Relaxed structures from a DFT study of interstitial O at the coincidence interface of RuAl(110) with Ta-terminated WC-type TaN(0001)

They can include metastable forms and reference structures, such as a clean host or a free molecule. Learned potentials proposed many of the starting structures, and made any amorphous part.

A periodic cell (Al72N60ORu72Ta80), relaxed in r2SCAN with the first 64 atoms held:
285
Lattice="5.9655 8.4365 0 -11.931 8.4365 0 0.6049 -0.4314 24.0188" pbc="T T T"
Ru -0.198 3.877 0.05
Ru 2.674 3.873 0.046
Ru -9.371 7.977 0.029
Ru 2.785 8.096 0.05
Ru 5.657 8.091 0.046
Ru -6.388 12.195 0.029
Ru -3.021 3.96 0.136
Ru -6.536 7.944 0.085
Ru -0.039 8.178 0.136
Ru -3.553 12.163 0.085
Al -7.869 5.762 0.229
Al -4.887 9.981 0.229
Al 1.196 1.733 0.281
Al -4.742 5.963 0.293
Al 4.179 5.951 0.281
Al -1.648 6.105 0.28
Al -1.759 10.181 0.293
Al 1.334 10.323 0.28
Al -1.744 1.773 0.514
Al 1.239 5.992 0.514
Al -7.832 10.123 0.498
Al -4.849 14.341 0.498
N -7.121 5.087 20.329
N -4.138 9.305 20.329
N 0.288 2.91 20.411
N 2.993 4.179 20.408
N -2.124 4.574 20.388
N 0.577 5.854 20.417
N -4.454 6.329 20.361
N -9.497 6.762 20.38
N 3.271 7.128 20.411
N -1.829 7.568 20.38
N -6.803 8.029 20.374
N 5.976 8.397 20.408
N 0.858 8.792 20.388
N -9.223 9.69 20.395
N 3.56 10.072 20.417
N -1.472 10.547 20.361
N -6.514 10.981 20.38
N 1.154 11.786 20.38
N -3.82 12.247 20.374
N -6.24 13.908 20.395
Ta -5.48 4.962 21.841
Ta -7.744 6.663 21.811
Ta -5.074 7.925 21.828
Ta -2.498 9.18 21.841
Ta -4.761 10.881 21.811
Ta -2.091 12.143 21.828
Ta -0.699 1.495 21.908
Ta 2.005 2.802 21.868
Ta -3.192 3.158 21.86
Ta -0.463 4.375 21.855
Ta 2.284 5.713 21.908
Ta -2.798 6.119 21.855
Ta 4.987 7.02 21.868
Ta -0.21 7.376 21.86
Ta -10.173 8.265 21.854
Ta 2.52 8.593 21.855
Ta -7.499 9.578 21.879
Ta 0.185 10.337 21.855
Ta -7.19 12.484 21.854
Ta -4.517 13.796 21.879
Ru -2.602 7.623 24.012
Ru 0.381 11.841 24.012
Al -4.736 3.894 2.286
Ru -6.278 5.948 2.279
Ru -3.239 5.987 2.317
Al -10.753 8.031 2.33
Al -4.771 8.036 2.268
Al -1.754 8.113 2.287
Ru -6.261 10.132 2.332
Ru -3.296 10.165 2.278
Ru -0.256 10.205 2.315
Al -7.77 12.249 2.33
Al -1.787 12.254 2.263
Ru -3.277 14.351 2.333
Ru -0.242 1.754 2.406
Al -1.715 3.876 2.383
Al 1.213 3.892 2.353
Ru -0.285 6.004 2.383
Ru 2.741 5.972 2.407
Al -7.812 8.044 2.36
Al 1.267 8.095 2.384
Al 4.197 8.11 2.353
Ru -9.306 10.178 2.388
Ru 2.698 10.222 2.382
Al -4.831 12.262 2.358
Ru -6.323 14.397 2.388
Ru -3.26 3.88 4.445
Al -7.742 5.961 4.441
Al -4.76 5.97 4.427
Ru -9.256 8.073 4.431
Ru -6.246 8.065 4.408
Ru -3.266 8.08 4.41
Ru -0.279 8.097 4.445
Al -4.762 10.178 4.436
Al -1.775 10.188 4.421
Ru -6.273 12.291 4.429
Ru -3.262 12.283 4.402
Ru -0.283 12.3 4.406
Al -1.77 1.771 4.507
Al 1.193 1.766 4.531
Ru -0.283 3.885 4.475
Ru 2.695 3.868 4.453
Al -1.775 5.991 4.497
Al 1.212 5.99 4.507
Al 4.178 5.983 4.532
Ru 2.702 8.103 4.473
Ru 5.68 8.086 4.455
Al -7.748 10.177 4.456
Al 1.211 10.208 4.492
Al -4.764 14.396 4.456
Al -4.749 3.871 6.533
Ru -6.257 5.973 6.546
Al -10.72 8.107 6.547
Al -7.737 8.091 6.492
Al -4.76 8.081 6.532
Al -1.773 8.086 6.543
Ru -6.249 10.197 6.55
Ru -3.274 10.182 6.529
Al -7.738 12.322 6.54
Al -4.751 12.305 6.476
Al -1.781 12.302 6.519
Ru -0.294 1.785 6.616
Al -1.779 3.89 6.597
Al 1.203 3.888 6.562
Ru -3.271 5.983 6.58
Ru -0.278 5.995 6.619
Ru 2.691 6.001 6.613
Al 1.21 8.106 6.588
Al 4.188 8.106 6.562
Ru -9.22 10.212 6.572
Ru -0.284 10.199 6.57
Ru 2.706 10.215 6.619
Ru -6.232 14.431 6.575
Ru -3.264 14.42 6.553
Al -4.814 5.982 8.631
Ru -9.184 8.098 8.624
Ru -6.299 8.105 8.638
Al -4.77 10.183 8.64
Al -1.821 10.207 8.594
Ru -6.197 12.33 8.607
Ru -3.321 12.334 8.61
Ru -0.263 12.287 8.644
Al 1.268 1.791 8.661
Ru -3.286 3.877 8.733
Ru -0.257 3.909 8.724
Ru 2.701 3.917 8.659
Al -7.744 5.967 8.661
Al -1.788 5.961 8.74
Al 4.252 6.015 8.659
Ru -3.259 8.067 8.682
Ru -0.294 8.085 8.713
Ru 2.727 8.126 8.72
Ru 5.682 8.138 8.665
Al -7.735 10.247 8.655
Al 1.199 10.18 8.735
Al -4.738 14.47 8.676
Al -1.758 1.815 8.761
Al 1.232 6.028 8.756
Al -10.685 8.145 10.524
Al -4.816 8.073 10.524
Al -7.703 12.377 10.515
Al -1.798 12.352 10.492
Al -1.77 3.905 10.742
Al -1.803 7.887 10.746
Al -7.744 8.087 10.732
Al 1.214 8.118 10.736
Ru -3.293 10.33 10.746
Al -4.781 12.334 10.737
Al -4.86 3.688 10.764
Al 1.361 4.017 10.77
Al 4.327 8.251 10.771
Ru -0.044 1.901 10.921
Ru -3.549 5.894 10.932
Ru 2.943 6.119 10.918
Ru -0.535 10.117 10.882
Ru -6.326 10.276 10.903
Ru -6.349 5.928 10.985
Ru -0.191 5.959 11.039
Ru -9.142 10.225 10.986
Ru 2.76 10.194 11.042
Ru -6.153 14.464 10.983
Ru -3.287 14.455 10.976
O -4.1 9.108 12.139
Ta -10.256 8.253 13.15
Ta -2.151 12.078 13.139
Ta -7.267 12.468 13.144
Ta -0.802 1.461 13.214
Ta 1.916 2.691 13.21
Ta -3.085 3.248 13.213
Ta -0.41 4.412 13.21
Ta -5.383 4.929 13.223
Ta 2.179 5.68 13.21
Ta -2.669 6.178 13.205
Ta -7.812 6.567 13.178
Ta 4.899 6.91 13.208
Ta -0.103 7.47 13.206
Ta -5.166 7.796 13.241
Ta 2.566 8.635 13.204
Ta -7.558 9.565 13.171
Ta 0.288 10.436 13.191
Ta -4.842 10.756 13.186
Ta -4.564 13.782 13.178
Ta -2.4 9.146 13.253
N -7.128 5.054 14.642
N -9.257 9.663 14.647
N -1.448 10.539 14.648
N -6.547 10.936 14.634
N -3.863 12.21 14.628
N -6.276 13.881 14.645
N -3.576 15.147 14.637
N 0.259 2.875 14.685
N -4.742 3.37 14.709
N 2.962 4.163 14.65
N -2.071 4.611 14.702
N 0.555 5.863 14.684
N -4.433 6.311 14.671
N 3.239 7.095 14.679
N -1.753 7.604 14.709
N -6.847 7.989 14.654
N 5.943 8.381 14.654
N 0.912 8.836 14.689
N -4.152 9.262 14.693
N 3.537 10.08 14.684
Ta -0.708 1.495 16.101
Ta 1.98 2.769 16.089
Ta -3.075 3.205 16.104
Ta -0.401 4.454 16.103
Ta -5.453 4.906 16.089
Ta 2.275 5.713 16.099
Ta -2.767 6.17 16.098
Ta -7.848 6.594 16.067
Ta 4.96 6.987 16.087
Ta -0.09 7.425 16.102
Ta -5.155 7.862 16.087
Ta -10.247 8.258 16.064
Ta 2.581 8.672 16.1
Ta -2.465 9.131 16.098
Ta -7.552 9.536 16.07
Ta 0.215 10.386 16.09
Ta -4.86 10.815 16.071
Ta -2.172 12.081 16.052
Ta -7.262 12.477 16.062
Ta -4.572 13.752 16.067
N 0.293 2.905 17.543
N 2.984 4.18 17.532
N -2.086 4.606 17.54
N 0.596 5.861 17.544
N -4.46 6.314 17.523
N 3.275 7.124 17.541
N -1.782 7.569 17.535
N -6.849 8.009 17.513
N 5.967 8.398 17.533
N 0.897 8.824 17.537
N -4.162 9.273 17.513
N -9.239 9.671 17.521
N 3.578 10.08 17.544
N -1.478 10.539 17.516
N -6.556 10.95 17.512
N 1.199 11.787 17.532
N -3.861 12.227 17.506
N -1.183 13.487 17.503
N -6.257 13.889 17.521
N -3.575 15.167 17.51
Ta -7.835 6.611 18.941
Ta -5.148 7.876 18.95
Ta -4.851 10.831 18.942
Ta -2.165 12.095 18.942
Ta -0.702 1.503 18.997
Ta 1.991 2.779 18.976
Ta -3.09 3.19 18.978
Ta -0.406 4.456 18.983
Ta -5.454 4.913 18.955
Ta 2.281 5.721 18.996
Ta -2.781 6.157 18.969
Ta 4.973 6.997 18.976
Ta -0.106 7.409 18.978
Ta -10.23 8.28 18.964
Ta 2.576 8.675 18.983
Ta -2.47 9.133 18.957
Ta -7.537 9.559 18.969
Ta 0.201 10.376 18.966
Ta -7.247 12.499 18.964
Ta -4.554 13.776 18.967

A periodic cell (Al72N60ORu72Ta80), relaxed in r2SCAN with the first 64 atoms held:
285
Lattice="5.9655 8.4365 0 -11.931 8.4365 0 0.6049 -0.4314 24.0188" pbc="T T T"
Ru -0.198 3.877 0.05
Ru 2.674 3.873 0.046
Ru -9.371 7.977 0.029
Ru 2.785 8.096 0.05
Ru 5.657 8.091 0.046
Ru -6.388 12.195 0.029
Ru -3.021 3.96 0.136
Ru -6.536 7.944 0.085
Ru -0.039 8.178 0.136
Ru -3.553 12.163 0.085
Al -7.869 5.762 0.229
Al -4.887 9.981 0.229
Al 1.196 1.733 0.281
Al -4.742 5.963 0.293
Al 4.179 5.951 0.281
Al -1.648 6.105 0.28
Al -1.759 10.181 0.293
Al 1.334 10.323 0.28
Al -1.744 1.773 0.514
Al 1.239 5.992 0.514
Al -7.832 10.123 0.498
Al -4.849 14.341 0.498
N -7.121 5.087 20.329
N -4.138 9.305 20.329
N 0.288 2.91 20.411
N 2.993 4.179 20.408
N -2.124 4.574 20.388
N 0.577 5.854 20.417
N -4.454 6.329 20.361
N -9.497 6.762 20.38
N 3.271 7.128 20.411
N -1.829 7.568 20.38
N -6.803 8.029 20.374
N 5.976 8.397 20.408
N 0.858 8.792 20.388
N -9.223 9.69 20.395
N 3.56 10.072 20.417
N -1.472 10.547 20.361
N -6.514 10.981 20.38
N 1.154 11.786 20.38
N -3.82 12.247 20.374
N -6.24 13.908 20.395
Ta -5.48 4.962 21.841
Ta -7.744 6.663 21.811
Ta -5.074 7.925 21.828
Ta -2.498 9.18 21.841
Ta -4.761 10.881 21.811
Ta -2.091 12.143 21.828
Ta -0.699 1.495 21.908
Ta 2.005 2.802 21.868
Ta -3.192 3.158 21.86
Ta -0.463 4.375 21.855
Ta 2.284 5.713 21.908
Ta -2.798 6.119 21.855
Ta 4.987 7.02 21.868
Ta -0.21 7.376 21.86
Ta -10.173 8.265 21.854
Ta 2.52 8.593 21.855
Ta -7.499 9.578 21.879
Ta 0.185 10.337 21.855
Ta -7.19 12.484 21.854
Ta -4.517 13.796 21.879
Ru -2.602 7.623 24.012
Ru 0.381 11.841 24.012
Al -4.746 3.868 2.284
Al 1.203 3.863 2.349
Ru -6.286 5.918 2.279
Ru -3.247 5.959 2.317
Al -10.762 8.002 2.328
Al -4.779 8.009 2.264
Al -1.763 8.086 2.285
Al 4.185 8.081 2.349
Ru -6.267 10.099 2.332
Ru -3.303 10.136 2.279
Ru -0.266 10.176 2.316
Al -7.779 12.22 2.328
Al -1.798 12.228 2.264
Ru -3.284 14.318 2.332
Ru -0.251 1.721 2.406
Al -1.726 3.847 2.386
Ru 2.732 5.938 2.405
Ru -0.294 5.972 2.382
Al -7.821 8.014 2.353
Al 1.256 8.066 2.386
Ru -9.313 10.145 2.385
Ru 2.688 10.19 2.38
Al -4.839 12.232 2.354
Ru -6.331 14.361 2.385
Ru -3.282 3.824 4.441
Ru 2.681 3.809 4.448
Al -7.757 5.903 4.439
Al -4.775 5.917 4.427
Ru -9.27 8.013 4.424
Ru -6.258 8.009 4.403
Ru -3.278 8.026 4.408
Ru -0.3 8.04 4.445
Ru 5.661 8.027 4.447
Al -4.774 10.12 4.442
Al -1.792 10.135 4.427
Ru -6.287 12.229 4.425
Ru -3.278 12.227 4.404
Ru -0.299 12.245 4.404
Al -4.777 14.336 4.45
Al -1.792 1.714 4.5
Al 1.181 1.705 4.525
Ru -0.3 3.828 4.472
Al -1.795 5.931 4.496
Al 1.194 5.931 4.505
Al 4.159 5.923 4.526
Ru 2.681 8.045 4.471
Al -7.76 10.117 4.452
Al 1.186 10.151 4.493
Al -4.784 3.791 6.534
Ru -6.277 5.891 6.544
Al -10.74 8.015 6.529
Al -7.758 8.002 6.474
Al -4.781 8.005 6.522
Al -1.792 8.005 6.548
Al 4.161 8.019 6.548
Ru -3.29 10.107 6.546
Al -7.759 12.237 6.537
Al -4.777 12.216 6.486
Al -1.798 12.221 6.521
Ru -0.317 1.7 6.597
Al -1.813 3.808 6.583
Al 1.183 3.802 6.554
Ru -3.298 5.904 6.582
Ru -0.305 5.91 6.617
Ru 2.664 5.92 6.61
Al 1.167 8.026 6.587
Ru -9.232 10.123 6.562
Ru -6.272 10.112 6.554
Ru -0.316 10.12 6.584
Ru 2.67 10.133 6.611
Ru -6.253 14.331 6.559
Ru -3.289 14.326 6.55
Al 1.257 1.673 8.626
Ru 2.675 3.809 8.641
Al -4.851 5.884 8.642
Al 4.223 5.897 8.65
Ru -9.199 7.984 8.6
Ru -6.332 8.001 8.617
Ru 5.653 7.996 8.615
Al -1.863 10.096 8.649
Ru -6.232 12.212 8.621
Ru -3.346 12.213 8.621
Al -1.813 1.688 8.715
Ru -3.332 3.797 8.714
Ru -0.304 3.789 8.702
Al -7.772 5.851 8.662
Al -1.809 5.877 8.743
Al 1.178 5.924 8.749
Ru -3.293 7.968 8.664
Ru -0.335 8.013 8.741
Ru 2.672 8.014 8.697
Al -7.753 10.138 8.679
Al -4.793 10.079 8.664
Ru -0.307 12.182 8.662
Al -4.768 14.344 8.669
Al 1.174 10.091 8.75
Al -10.695 7.974 10.496
Al -4.858 7.986 10.507
Al -7.747 12.225 10.532
Al -1.864 12.188 10.509
Ru -0.169 1.555 10.68
Al -1.824 3.861 10.703
Al 1.252 3.88 10.674
Al -7.759 8.017 10.729
Al 1.219 8.023 10.748
Al 4.211 8.079 10.706
Al -4.777 12.239 10.73
Al -4.896 3.624 10.786
Al -1.92 7.846 10.789
Ru -3.575 5.821 10.928
Ru 2.878 5.937 10.879
Ru -0.572 10.017 10.936
Ru -6.401 5.837 10.987
Ru -0.249 5.919 11.031
Ru -9.188 10.094 10.951
Ru -3.415 10.057 10.986
Ru 2.759 10.139 11.037
Ru -6.277 10.158 10.974
Ru -6.201 14.343 10.977
Ru -3.292 14.357 10.971
O 0.296 2.962 12.146
Ta -5.105 7.899 13.149
Ta -10.228 8.265 13.139
Ta -2.119 12.114 13.149
Ta -0.749 1.538 13.223
Ta -3.105 3.275 13.209
Ta -5.359 4.978 13.223
Ta 2.208 5.742 13.226
Ta -2.697 6.242 13.213
Ta -7.785 6.583 13.182
Ta 4.934 6.955 13.199
Ta -0.117 7.503 13.216
Ta 2.593 8.681 13.208
Ta -2.37 9.197 13.224
Ta -7.541 9.563 13.165
Ta 0.301 10.449 13.215
Ta -4.802 10.801 13.183
Ta -7.244 12.493 13.157
Ta -4.563 13.783 13.164
Ta 1.996 2.762 13.264
Ta -0.405 4.52 13.278
N -7.107 5.086 14.649
N -9.529 6.735 14.632
N -6.829 8.02 14.635
N 5.954 8.422 14.645
N -9.243 9.687 14.648
N -6.541 10.951 14.638
N -3.847 12.239 14.633
N -6.267 13.903 14.64
N 0.284 2.917 14.723
N -4.729 3.399 14.713
N 2.987 4.197 14.672
N -2.067 4.657 14.703
N 0.564 5.9 14.703
N -4.418 6.348 14.66
N 3.263 7.126 14.686
N -1.753 7.624 14.716
N 0.921 8.865 14.695
N -4.124 9.305 14.65
N 3.566 10.099 14.673
N -1.429 10.566 14.659
Ta -0.695 1.517 16.108
Ta 1.995 2.792 16.109
Ta -3.061 3.229 16.102
Ta -0.392 4.481 16.127
Ta -5.441 4.934 16.088
Ta 2.288 5.74 16.108
Ta -2.76 6.196 16.1
Ta -7.834 6.618 16.062
Ta 4.973 7.011 16.086
Ta -0.083 7.452 16.109
Ta -5.143 7.889 16.056
Ta -10.236 8.281 16.06
Ta 2.594 8.694 16.102
Ta -2.459 9.154 16.09
Ta -7.54 9.556 16.069
Ta 0.227 10.412 16.097
Ta -4.849 10.836 16.064
Ta -2.159 12.107 16.055
Ta -7.25 12.498 16.068
Ta -4.559 13.776 16.065
N -4.758 3.368 17.532
N 2.994 4.198 17.541
N -2.083 4.622 17.546
N -7.14 5.068 17.504
N -4.457 6.336 17.517
N -9.532 6.746 17.508
N 3.285 7.14 17.543
N -1.777 7.588 17.535
N -6.836 8.024 17.505
N 5.974 8.413 17.534
N 0.904 8.841 17.54
N -4.157 9.286 17.505
N -9.23 9.684 17.526
N 3.585 10.095 17.546
N -1.472 10.555 17.517
N -6.547 10.963 17.512
N -3.853 12.244 17.504
N -6.248 13.906 17.52
N 0.3 2.919 17.553
N 0.604 5.881 17.553
Ta -7.83 6.62 18.939
Ta -5.144 7.885 18.943
Ta -4.846 10.838 18.94
Ta -2.161 12.103 18.942
Ta -0.698 1.51 19
Ta 1.996 2.786 18.982
Ta -3.087 3.199 18.979
Ta -0.403 4.465 18.99
Ta -5.45 4.923 18.954
Ta 2.285 5.73 19
Ta -2.779 6.167 18.969
Ta 4.979 7.005 18.976
Ta -0.104 7.418 18.981
Ta -10.226 8.287 18.964
Ta 2.58 8.683 18.984
Ta -2.468 9.142 18.955
Ta -7.532 9.566 18.968
Ta 0.204 10.385 18.968
Ta -7.242 12.507 18.966
Ta -4.549 13.785 18.966

A periodic cell (Al72N60ORu72Ta80), relaxed in r2SCAN with the first 64 atoms held:
285
Lattice="5.9655 8.4365 0 -11.931 8.4365 0 0.6049 -0.4314 24.0188" pbc="T T T"
Ru -0.198 3.877 0.05
Ru 2.674 3.873 0.046
Ru -9.371 7.977 0.029
Ru 2.785 8.096 0.05
Ru 5.657 8.091 0.046
Ru -6.388 12.195 0.029
Ru -3.021 3.96 0.136
Ru -6.536 7.944 0.085
Ru -0.039 8.178 0.136
Ru -3.553 12.163 0.085
Al -7.869 5.762 0.229
Al -4.887 9.981 0.229
Al 1.196 1.733 0.281
Al -4.742 5.963 0.293
Al 4.179 5.951 0.281
Al -1.648 6.105 0.28
Al -1.759 10.181 0.293
Al 1.334 10.323 0.28
Al -1.744 1.773 0.514
Al 1.239 5.992 0.514
Al -7.832 10.123 0.498
Al -4.849 14.341 0.498
N -7.121 5.087 20.329
N -4.138 9.305 20.329
N 0.288 2.91 20.411
N 2.993 4.179 20.408
N -2.124 4.574 20.388
N 0.577 5.854 20.417
N -4.454 6.329 20.361
N -9.497 6.762 20.38
N 3.271 7.128 20.411
N -1.829 7.568 20.38
N -6.803 8.029 20.374
N 5.976 8.397 20.408
N 0.858 8.792 20.388
N -9.223 9.69 20.395
N 3.56 10.072 20.417
N -1.472 10.547 20.361
N -6.514 10.981 20.38
N 1.154 11.786 20.38
N -3.82 12.247 20.374
N -6.24 13.908 20.395
Ta -5.48 4.962 21.841
Ta -7.744 6.663 21.811
Ta -5.074 7.925 21.828
Ta -2.498 9.18 21.841
Ta -4.761 10.881 21.811
Ta -2.091 12.143 21.828
Ta -0.699 1.495 21.908
Ta 2.005 2.802 21.868
Ta -3.192 3.158 21.86
Ta -0.463 4.375 21.855
Ta 2.284 5.713 21.908
Ta -2.798 6.119 21.855
Ta 4.987 7.02 21.868
Ta -0.21 7.376 21.86
Ta -10.173 8.265 21.854
Ta 2.52 8.593 21.855
Ta -7.499 9.578 21.879
Ta 0.185 10.337 21.855
Ta -7.19 12.484 21.854
Ta -4.517 13.796 21.879
Ru -2.602 7.623 24.012
Ru 0.381 11.841 24.012
Al -4.738 3.877 2.286
Ru -6.28 5.929 2.28
Ru -3.24 5.968 2.318
Al -10.754 8.012 2.332
Al -4.773 8.019 2.267
Al -1.755 8.096 2.285
Ru -6.262 10.111 2.333
Ru -3.297 10.146 2.279
Ru -0.257 10.187 2.317
Al -7.771 12.231 2.332
Al -1.79 12.237 2.264
Ru -3.279 14.33 2.333
Ru -0.242 1.733 2.408
Al -1.716 3.857 2.388
Al 1.212 3.874 2.354
Ru -0.287 5.984 2.384
Ru 2.74 5.952 2.408
Al -7.815 8.025 2.359
Al 1.266 8.076 2.387
Al 4.196 8.093 2.356
Ru -9.307 10.158 2.389
Ru 2.696 10.202 2.384
Al -4.833 12.243 2.357
Ru -6.324 14.376 2.389
Ru -3.266 3.842 4.447
Al -7.745 5.922 4.443
Al -4.762 5.935 4.428
Ru -9.259 8.035 4.434
Ru -6.25 8.027 4.408
Ru -3.265 8.044 4.406
Ru -0.283 8.06 4.446
Al -4.763 10.14 4.443
Al -1.777 10.152 4.425
Ru -3.263 12.245 4.402
Ru -6.275 12.253 4.432
Ru -0.284 12.262 4.407
Al -1.771 1.735 4.508
Al 1.194 1.729 4.534
Ru -0.283 3.849 4.478
Ru 2.696 3.833 4.455
Al 4.177 5.947 4.533
Al -1.779 5.951 4.498
Al 1.211 5.953 4.508
Ru 2.698 8.068 4.477
Ru 5.681 8.05 4.458
Al -7.748 10.14 4.456
Al 1.204 10.169 4.498
Al -4.765 14.357 4.457
Al -4.76 3.812 6.544
Ru -6.258 5.913 6.545
Al -7.752 8.031 6.488
Al -4.759 8.027 6.517
Al -1.774 8.03 6.543
Ru -3.27 10.132 6.543
Al -4.756 12.248 6.476
Al -1.78 12.246 6.521
Al -7.737 12.275 6.548
Ru -0.293 1.734 6.617
Al -1.788 3.835 6.594
Al 1.21 3.838 6.566
Ru -3.278 5.924 6.583
Ru -0.283 5.94 6.62
Ru 2.689 5.954 6.614
Al -10.712 8.055 6.557
Al 1.194 8.053 6.596
Al 4.189 8.054 6.56
Ru -6.253 10.138 6.556
Ru -0.295 10.143 6.583
Ru -9.213 10.165 6.573
Ru 2.701 10.161 6.62
Ru -6.231 14.379 6.576
Ru -3.268 14.358 6.558
Al -4.827 5.897 8.641
Ru -9.178 8.044 8.644
Ru -6.301 8.02 8.608
Al -4.755 10.097 8.648
Al -1.843 10.121 8.643
Ru -3.325 12.249 8.618
Ru -6.182 12.257 8.612
Al 1.273 1.725 8.657
Ru -3.298 3.812 8.736
Ru -0.267 3.845 8.711
Ru 2.707 3.855 8.668
Al -7.756 5.887 8.665
Al -1.789 5.898 8.742
Al 4.252 5.95 8.658
Ru -3.264 7.986 8.66
Ru -0.312 8.032 8.738
Ru 2.72 8.068 8.714
Ru 5.676 8.073 8.665
Al 1.192 10.117 8.746
Al -7.717 10.174 8.679
Ru -0.288 12.205 8.661
Al -4.735 14.404 8.675
Al -1.764 1.752 8.76
Al 1.223 5.971 8.753
Al -4.819 7.978 10.502
Al -10.701 8.051 10.527
Al -1.848 12.205 10.507
Al -7.665 12.294 10.496
Al -1.763 3.836 10.735
Al 1.287 3.979 10.725
Al -7.703 8.023 10.732
Al 1.23 8.046 10.738
Al 4.293 8.175 10.749
Al -4.744 12.267 10.741
Al -4.879 3.632 10.786
Al -1.899 7.857 10.784
Ru -0.051 1.814 10.912
Ru -3.538 5.818 10.924
Ru 2.935 6.005 10.912
Ru -0.55 10.033 10.927
Ru -9.168 10.102 10.919
Ru -6.195 10.145 10.891
Ru -6.37 5.823 10.977
Ru -0.235 5.937 11.037
Ru -3.378 10.075 10.986
Ru 2.757 10.143 11.048
Ru -6.151 14.402 11.013
Ru -3.27 14.391 10.97
O -8.381 11.196 12.506
Ta -5.116 7.885 13.141
Ta -2.116 12.102 13.147
Ta -0.862 1.449 13.211
Ta 1.723 2.649 13.211
Ta -3.1 3.272 13.215
Ta -0.447 4.44 13.206
Ta -5.357 4.965 13.221
Ta 2.175 5.69 13.209
Ta -2.689 6.224 13.211
Ta -7.772 6.575 13.181
Ta 4.917 6.96 13.221
Ta -0.112 7.485 13.212
Ta -10.25 8.246 13.158
Ta 2.553 8.639 13.209
Ta -2.37 9.189 13.217
Ta -7.488 9.47 13.158
Ta 0.294 10.443 13.213
Ta -4.802 10.802 13.174
Ta -7.112 12.616 13.154
Ta -4.502 13.792 13.188
N -6.833 8.016 14.641
N -4.125 9.296 14.643
N -6.535 10.957 14.631
N -3.837 12.231 14.641
N -3.557 15.162 14.649
N 0.231 2.889 14.703
N -4.738 3.389 14.716
N 2.953 4.217 14.662
N -2.084 4.632 14.704
N -7.103 5.076 14.653
N 0.544 5.874 14.684
N -4.417 6.339 14.659
N 3.241 7.108 14.681
N -1.755 7.609 14.71
N 5.936 8.394 14.666
N 0.907 8.848 14.698
N -9.281 9.66 14.65
N 3.523 10.092 14.699
N -1.433 10.555 14.661
N -6.253 13.909 14.664
Ta -0.718 1.505 16.109
Ta 1.979 2.784 16.08
Ta -3.077 3.219 16.109
Ta -0.408 4.465 16.107
Ta -5.445 4.928 16.089
Ta 2.272 5.726 16.098
Ta -2.766 6.186 16.096
Ta -7.832 6.611 16.068
Ta 4.964 7 16.095
Ta -0.093 7.436 16.104
Ta -5.143 7.883 16.056
Ta -10.243 8.271 16.066
Ta 2.577 8.681 16.106
Ta -2.463 9.145 16.086
Ta -7.551 9.555 16.059
Ta 0.218 10.401 16.098
Ta -4.852 10.83 16.06
Ta -2.159 12.1 16.058
Ta -7.262 12.492 16.058
Ta -4.556 13.77 16.077
N 0.292 2.913 17.544
N 2.984 4.188 17.527
N -2.088 4.615 17.542
N -7.142 5.063 17.506
N 0.593 5.869 17.546
N -4.459 6.332 17.517
N -9.532 6.743 17.514
N 3.276 7.131 17.545
N -1.782 7.581 17.534
N -6.84 8.023 17.503
N 5.967 8.407 17.537
N 0.895 8.832 17.542
N -4.161 9.282 17.502
N -9.236 9.683 17.515
N 3.575 10.087 17.549
N -1.476 10.548 17.517
N -6.554 10.958 17.504
N 1.2 11.798 17.536
N -3.855 12.237 17.507
N -6.252 13.899 17.524
Ta -7.831 6.618 18.941
Ta -5.146 7.883 18.942
Ta -4.85 10.835 18.938
Ta -2.162 12.1 18.944
Ta -0.702 1.507 18.999
Ta 1.991 2.783 18.974
Ta -3.09 3.195 18.98
Ta -0.406 4.461 18.985
Ta -5.452 4.92 18.955
Ta 2.281 5.725 18.996
Ta -2.781 6.164 18.968
Ta 4.974 7.001 18.978
Ta -0.107 7.413 18.979
Ta -10.228 8.286 18.965
Ta 2.576 8.678 18.985
Ta -2.47 9.138 18.954
Ta -7.535 9.564 18.964
Ta 0.202 10.381 18.968
Ta -7.246 12.503 18.961
Ta -4.551 13.781 18.97
